Relaxed structures from a DFT study of gaseous Pt(CO)2(PF3); name: dicarbonyl(trifluorophosphine)platinum

They can include metastable forms and fragments. An ion may have rearranged or come apart. Learned potentials proposed many of the starting structures.

The neutral form of Pt(CO)2(PF3) (2 C, 3 F, 2 O, 1 P and 1 Pt atoms, singlet), relaxed in ωB97X-D3(BJ):
9
pbc="F F F"
Pt -0.529 0.491 -0.062
C -1.558 0.478 -1.719
O -2.136 0.444 -2.694
C -0.812 1.741 1.408
O -0.946 2.454 2.28
F 1.597 -1.442 1.563
P 1.071 -1.017 0.152
F 2.445 -0.689 -0.512
F 0.87 -2.461 -0.415

The cation of Pt(CO)2(PF3) (2 C, 3 F, 2 O, 1 P and 1 Pt atoms, charge +1, doublet), relaxed in ωB97X-D3(BJ):
9
pbc="F F F"
Pt -0.784 0.735 -0.123
C -1.387 0.186 -1.932
O -1.68 -0.173 -2.951
C -0.603 1.646 1.631
O -0.452 2.116 2.636
F 1.253 -1.124 1.574
P 0.861 -0.787 0.13
F 2.209 -0.426 -0.5
F 0.583 -2.172 -0.465

The anion of Pt(CO)2(PF3) (2 C, 3 F, 2 O, 1 P and 1 Pt atoms, charge -1, doublet), relaxed in ωB97X-D3(BJ):
9
pbc="F F F"
Pt -0.547 0.504 -0.072
C -1.427 0.609 -1.763
O -1.943 0.651 -2.8
C -0.932 1.573 1.464
O -1.141 2.204 2.412
F 1.961 -1.025 1.431
P 1.034 -0.952 0.134
F 2.248 -1.04 -0.902
F 0.747 -2.525 0.096

The neutral form of Pt(CO)(PF3) (1 C, 3 F, 1 O, 1 P and 1 Pt atoms, singlet), relaxed in ωB97X-D3(BJ):
7
pbc="F F F"
Pt -0.14 0.072 -0.938
C -0.109 -0.949 -2.566
O -0.061 -1.639 -3.461
F -0.179 1.981 1.752
P 0.026 0.542 1.187
F 1.384 0.216 1.871
F -0.921 -0.224 2.155

The cation of Pt(CO)(PF3) (1 C, 3 F, 1 O, 1 P and 1 Pt atoms, charge +1, doublet), relaxed in ωB97X-D3(BJ):
7
pbc="F F F"
Pt -0.026 -0.325 -0.776
C -0.102 -1.106 -2.63
O -0.145 -1.539 -3.658
F -0.219 2.054 1.403
P 0.053 0.553 1.315
F 1.387 0.401 2.041
F -0.948 -0.038 2.306

The anion of Pt(CO)(PF3) (1 C, 3 F, 1 O, 1 P and 1 Pt atoms, charge -1, doublet), relaxed in ωB97X-D3(BJ):
7
pbc="F F F"
Pt -0.016 -0.389 -0.773
C -0.07 -1.05 -2.574
O -0.096 -1.467 -3.664
F -0.275 2.013 1.489
P 0.03 0.466 1.172
F 1.375 0.47 2.027
F -0.948 -0.044 2.322
